Relaxed structures from a DFT study of SiH(NMe2)3 adsorbed on Si(110), with one H on each top Si atom

They can include metastable forms and reference structures, such as a clean host or a free molecule. Learned potentials proposed many of the starting structures, and made any amorphous part.

A slab (C6H43N3Si61), relaxed in r2SCAN+rVV10 with the first 24 atoms held:
113
Lattice="11.531 0 0 0 10.8715 0 0 0 31" pbc="T T F"
H 0 0.874 5
H 3.844 0.874 5
H 7.687 0.874 5
H 1.922 3.203 5
H 5.766 3.203 5
H 9.609 3.203 5
H 0 6.309 5
H 3.844 6.309 5
H 7.687 6.309 5
H 1.922 8.639 5
H 5.766 8.639 5
H 9.609 8.639 5
Si 0 0 6.214
Si 3.844 0 6.214
Si 7.687 0 6.214
Si 1.922 4.077 6.214
Si 5.766 4.077 6.214
Si 9.609 4.077 6.214
Si 0 5.436 6.214
Si 3.844 5.436 6.214
Si 7.687 5.436 6.214
Si 1.922 9.513 6.214
Si 5.766 9.513 6.214
Si 9.609 9.513 6.214
Si 0 1.359 8.128
Si 3.844 1.36 8.13
Si 7.688 1.36 8.129
Si 1.922 2.717 8.128
Si 5.766 2.718 8.13
Si 9.61 2.717 8.127
Si 0.001 6.795 8.131
Si 3.844 6.796 8.125
Si 7.688 6.795 8.126
Si 1.923 8.155 8.13
Si 5.766 8.153 8.125
Si 9.609 8.155 8.13
Si 0.001 0.001 10.047
Si 1.923 4.073 10.049
Si 9.61 4.073 10.048
Si 3.843 5.432 10.039
Si 7.689 5.432 10.041
Si 1.923 9.517 10.049
Si 5.766 9.516 10.039
Si 9.609 9.517 10.049
Si 3.846 0.005 10.053
Si 7.686 0.005 10.052
Si 5.766 4.075 10.051
Si 0.001 5.434 10.05
Si 5.767 8.15 11.947
Si 0.002 1.356 11.969
Si 3.852 1.36 11.98
Si 7.681 1.361 11.978
Si 1.925 2.714 11.972
Si 5.766 2.737 11.988
Si 9.609 2.713 11.968
Si 0.001 6.794 11.97
Si 3.842 6.795 11.95
Si 7.69 6.793 11.954
Si 1.922 8.155 11.967
Si 9.61 8.155 11.966
Si 1.925 4.088 13.877
Si 5.765 4.122 13.902
Si 9.609 4.083 13.874
Si 0 5.425 13.881
Si 7.704 5.447 13.876
Si 3.83 5.452 13.872
Si 1.925 9.516 13.883
Si 5.768 9.493 13.869
Si 9.61 9.517 13.882
Si 3.853 10.85 13.886
Si 0.002 10.859 13.88
Si 7.681 10.851 13.884
H 5.77 8.57 15.046
H 3.861 0.848 15.103
H 0.002 0.862 15.094
H 7.672 0.85 15.101
H 1.934 3.219 15.095
H 5.759 3.231 15.104
H 9.603 3.209 15.088
H 11.528 6.296 15.098
H 3.776 6.363 15.055
H 7.762 6.354 15.062
H 1.921 8.641 15.096
H 9.614 8.641 15.094
H 5.755 5.723 16.334
H 7.486 4.264 16.841
H 7.241 9.449 16.775
H 4.848 9.662 16.918
H 3.894 4.505 16.951
H 9.021 4.766 17.567
H 8.056 8.094 17.573
Si 5.839 6.372 17.666
C 7.226 8.794 17.658
C 7.959 4.574 17.775
H 2.474 5.177 17.767
N 5.968 8.083 17.757
H 3.899 8.422 17.757
C 4.832 8.982 17.782
C 3.52 4.87 17.909
N 7.309 5.754 18.303
N 4.329 5.972 18.381
H 7.908 3.728 18.475
H 7.396 9.431 18.537
H 3.523 4.026 18.614
H 4.84 9.609 18.685
H 8.93 6.445 19.464
C 7.866 6.19 19.565
C 3.921 6.459 19.681
H 2.89 6.837 19.659
H 7.343 7.078 19.925
H 4.569 7.276 20.002
H 7.787 5.412 20.337
H 3.965 5.669 20.445

A slab (C6H43N3Si61), relaxed in r2SCAN+rVV10 with the first 24 atoms held:
113
Lattice="11.531 0 0 0 10.8715 0 0 0 31" pbc="T T F"
H 0 0.874 5
H 3.844 0.874 5
H 7.687 0.874 5
H 1.922 3.203 5
H 5.766 3.203 5
H 9.609 3.203 5
H 0 6.309 5
H 3.844 6.309 5
H 7.687 6.309 5
H 1.922 8.639 5
H 5.766 8.639 5
H 9.609 8.639 5
Si 0 0 6.214
Si 3.844 0 6.214
Si 7.687 0 6.214
Si 1.922 4.077 6.214
Si 5.766 4.077 6.214
Si 9.609 4.077 6.214
Si 0 5.436 6.214
Si 3.844 5.436 6.214
Si 7.687 5.436 6.214
Si 1.922 9.513 6.214
Si 5.766 9.513 6.214
Si 9.609 9.513 6.214
Si 0 1.359 8.131
Si 3.843 1.359 8.129
Si 7.688 1.359 8.129
Si 1.921 2.717 8.129
Si 5.765 2.716 8.128
Si 9.61 2.717 8.13
Si 0 6.795 8.128
Si 3.843 6.795 8.129
Si 7.688 6.795 8.127
Si 1.921 8.154 8.128
Si 5.765 8.154 8.13
Si 9.61 8.154 8.128
Si 3.842 0.002 10.049
Si 7.689 0.002 10.049
Si 5.765 4.074 10.047
Si 0 5.433 10.046
Si 3.843 5.432 10.046
Si 7.688 5.431 10.041
Si 1.921 9.514 10.046
Si 5.765 9.516 10.048
Si 9.611 9.515 10.045
Si 0 0.004 10.055
Si 1.92 4.073 10.05
Si 9.611 4.073 10.052
Si 0 1.354 11.986
Si 3.841 1.36 11.972
Si 7.689 1.359 11.971
Si 1.919 2.722 11.978
Si 5.765 2.714 11.967
Si 9.611 2.721 11.981
Si 0 6.792 11.964
Si 3.845 6.795 11.961
Si 7.686 6.794 11.954
Si 1.922 8.151 11.961
Si 5.766 8.154 11.965
Si 9.609 8.152 11.96
Si 1.924 4.097 13.889
Si 5.766 4.084 13.873
Si 9.605 4.096 13.891
Si 3.851 5.434 13.874
Si 7.68 5.435 13.866
Si 11.529 5.439 13.886
Si 1.928 9.507 13.878
Si 5.766 9.517 13.879
Si 9.602 9.507 13.877
Si 0 10.844 13.896
Si 3.844 10.859 13.879
Si 7.688 10.859 13.879
H -0.001 0.845 15.112
H 3.84 0.857 15.096
H 7.692 0.858 15.096
H 1.937 3.215 15.096
H 5.769 3.217 15.091
H 9.597 3.223 15.106
H 3.876 6.318 15.079
H 7.652 6.335 15.056
H 11.516 6.335 15.084
H 1.951 8.614 15.076
H 5.767 8.644 15.093
H 9.577 8.614 15.075
H 1.944 6.077 16.544
H 0.177 4.282 16.648
H 11.521 8.248 16.737
H 9.616 6.282 16.771
H 8.148 7.092 17.347
H 0.882 9.653 17.341
H 10.642 9.669 17.332
H 8.269 5.326 17.41
C 8.84 6.258 17.54
C 11.522 9.029 17.5
C 1.812 6.191 17.629
C 0.13 4.48 17.728
H 2.047 7.222 17.894
N 0.456 5.861 18.017
H 10.655 4.243 18.074
H 2.545 5.533 18.116
H 0.835 3.789 18.212
N 11.527 8.446 18.823
N 9.429 6.332 18.857
Si 11.06 6.815 19.104
H 7.741 7.151 19.847
H 0.887 10.078 19.806
H 10.647 10.102 19.817
H 7.859 5.385 19.887
C 8.448 6.311 19.919
C 11.526 9.442 19.873
H 11.278 6.624 20.564
H 8.939 6.364 20.891
H 11.527 8.963 20.852

A slab (C6H43N3Si61), relaxed in r2SCAN+rVV10 with the first 24 atoms held:
113
Lattice="11.531 0 0 0 10.8715 0 0 0 31" pbc="T T F"
H 0 0.874 5
H 3.844 0.874 5
H 7.687 0.874 5
H 1.922 3.203 5
H 5.766 3.203 5
H 9.609 3.203 5
H 0 6.309 5
H 3.844 6.309 5
H 7.687 6.309 5
H 1.922 8.639 5
H 5.766 8.639 5
H 9.609 8.639 5
Si 0 0 6.214
Si 3.844 0 6.214
Si 7.687 0 6.214
Si 1.922 4.077 6.214
Si 5.766 4.077 6.214
Si 9.609 4.077 6.214
Si 0 5.436 6.214
Si 3.844 5.436 6.214
Si 7.687 5.436 6.214
Si 1.922 9.513 6.214
Si 5.766 9.513 6.214
Si 9.609 9.513 6.214
Si 0 1.359 8.128
Si 3.844 1.359 8.13
Si 7.687 1.359 8.13
Si 1.922 2.718 8.129
Si 5.766 2.718 8.128
Si 9.609 2.718 8.129
Si 0 6.796 8.129
Si 3.844 6.795 8.128
Si 7.688 6.795 8.128
Si 1.923 8.154 8.129
Si 5.766 8.154 8.128
Si 9.609 8.154 8.129
Si 1.922 4.078 10.047
Si 5.766 4.079 10.045
Si 9.61 4.078 10.047
Si 0 5.437 10.049
Si 3.844 5.437 10.047
Si 7.688 5.437 10.046
Si 1.924 9.513 10.049
Si 5.766 9.51 10.049
Si 9.608 9.513 10.049
Si 0 10.868 10.045
Si 3.846 0.001 10.052
Si 7.685 0.001 10.051
Si 0.001 1.354 11.962
Si 3.848 1.366 11.97
Si 7.684 1.366 11.969
Si 1.92 2.714 11.963
Si 5.766 2.736 11.973
Si 9.613 2.713 11.962
Si 0 6.794 11.972
Si 3.842 6.792 11.97
Si 7.69 6.791 11.969
Si 1.923 8.153 11.969
Si 5.766 8.15 11.969
Si 9.609 8.153 11.969
Si 1.919 4.074 13.875
Si 5.766 4.104 13.89
Si 9.613 4.073 13.874
Si 0 5.421 13.88
Si 3.829 5.427 13.884
Si 7.704 5.426 13.882
Si 1.923 9.523 13.878
Si 5.767 9.527 13.873
Si 9.609 9.523 13.878
Si 0.001 10.864 13.877
Si 3.845 10.868 13.88
Si 7.688 10.869 13.879
H 0.001 0.869 15.089
H 3.848 0.867 15.098
H 7.686 0.868 15.096
H 1.919 3.199 15.088
H 5.766 3.186 15.066
H 9.612 3.199 15.088
H 0 6.29 15.098
H 3.775 6.308 15.088
H 7.759 6.308 15.085
H 1.921 8.649 15.091
H 9.611 8.65 15.092
H 5.77 8.651 15.085
H 5.777 6.765 16.304
H 7.624 8.058 16.827
H 3.99 8.153 16.819
H 4.473 2.969 16.913
H 6.895 2.896 16.962
H 7.796 4.21 17.738
H 3.623 4.323 17.68
Si 5.758 6.154 17.655
H 9.075 7.489 17.663
H 2.512 7.665 17.66
C 6.894 3.602 17.803
C 4.488 3.666 17.763
N 5.713 4.441 17.781
C 8.018 7.757 17.799
C 3.583 7.875 17.793
N 7.263 6.641 18.326
N 4.276 6.718 18.317
H 7.982 8.632 18.466
H 3.668 8.746 18.458
H 6.943 3.006 18.726
H 4.382 3.066 18.677
H 8.763 5.887 19.601
H 2.729 6.032 19.574
C 7.715 6.216 19.632
C 3.792 6.308 19.616
H 4.348 5.439 19.973
H 7.113 5.38 19.991
H 7.648 7.027 20.372
H 3.895 7.107 20.363

A slab (C6H43N3Si61), relaxed in r2SCAN+rVV10 with the first 24 atoms held:
113
Lattice="11.531 0 0 0 10.8715 0 0 0 31" pbc="T T F"
H 0 0.874 5
H 3.844 0.874 5
H 7.687 0.874 5
H 1.922 3.203 5
H 5.766 3.203 5
H 9.609 3.203 5
H 0 6.309 5
H 3.844 6.309 5
H 7.687 6.309 5
H 1.922 8.639 5
H 5.766 8.639 5
H 9.609 8.639 5
Si 0 0 6.214
Si 3.844 0 6.214
Si 7.687 0 6.214
Si 1.922 4.077 6.214
Si 5.766 4.077 6.214
Si 9.609 4.077 6.214
Si 0 5.436 6.214
Si 3.844 5.436 6.214
Si 7.687 5.436 6.214
Si 1.922 9.513 6.214
Si 5.766 9.513 6.214
Si 9.609 9.513 6.214
Si 0 1.36 8.13
Si 3.844 1.36 8.128
Si 7.687 1.359 8.13
Si 1.922 2.718 8.129
Si 5.766 2.718 8.129
Si 9.609 2.717 8.13
Si -0.001 6.795 8.127
Si 3.844 6.794 8.13
Si 7.688 6.795 8.127
Si 1.922 8.153 8.128
Si 5.766 8.154 8.128
Si 9.609 8.154 8.128
Si 3.844 0.003 10.047
Si 1.921 4.075 10.049
Si 3.844 5.432 10.049
Si 7.688 5.434 10.044
Si 11.53 5.433 10.043
Si 1.921 9.516 10.044
Si 5.765 9.515 10.045
Si 9.609 9.516 10.045
Si -0.001 0.003 10.051
Si 7.688 0.003 10.052
Si 5.768 4.074 10.05
Si 9.608 4.072 10.052
Si 3.844 1.364 11.967
Si 7.689 1.351 11.982
Si 11.53 1.357 11.978
Si 1.919 2.719 11.971
Si 5.769 2.718 11.974
Si 9.607 2.719 11.98
Si 0 6.796 11.957
Si 3.843 6.794 11.966
Si 7.687 6.797 11.958
Si 1.922 8.154 11.958
Si 5.764 8.153 11.96
Si 9.61 8.155 11.961
Si 1.92 4.09 13.88
Si 5.766 4.092 13.882
Si 9.607 4.097 13.889
Si 0 5.436 13.87
Si 3.842 5.432 13.881
Si 7.684 5.441 13.874
Si 1.928 9.516 13.869
Si 5.757 9.514 13.874
Si 9.616 9.502 13.885
Si 7.69 10.845 13.893
Si 0.002 10.853 13.888
Si 3.843 10.866 13.872
H 7.684 0.849 15.105
H 0.005 0.852 15.104
H 3.842 0.862 15.09
H 1.915 3.22 15.096
H 5.771 3.222 15.099
H 9.61 3.223 15.103
H 0.01 6.331 15.067
H 3.84 6.307 15.094
H 7.672 6.339 15.07
H 1.952 8.626 15.067
H 5.723 8.627 15.076
H 9.637 8.603 15.08
H 7.694 8.905 16.433
H 11.465 8.45 16.767
H 9.549 10.524 16.832
H 8.754 5.221 16.959
H 10.445 5.722 17.125
H 1.226 7.277 17.07
H 7.536 7.512 17.509
C 0.684 8.137 17.494
C 7.8 8.569 17.473
H 1.413 8.952 17.61
C 9.599 5.289 17.663
H 9.868 4.263 17.948
N 9.157 8.77 17.933
C 9.559 10.161 17.87
H 7.066 9.132 18.071
H 10.569 10.286 18.262
H 8.884 10.811 18.447
N 9.281 6.086 18.825
N 0.06 7.809 18.754
H 7.25 5.51 19.04
Si 9.908 7.67 19.026
H 1.476 6.375 19.406
C 8.19 5.555 19.61
C 0.994 7.305 19.739
H 1.787 8.036 19.939
H 8.414 4.536 19.952
H 8.021 6.177 20.491
H 9.661 7.971 20.465
H 0.481 7.098 20.679
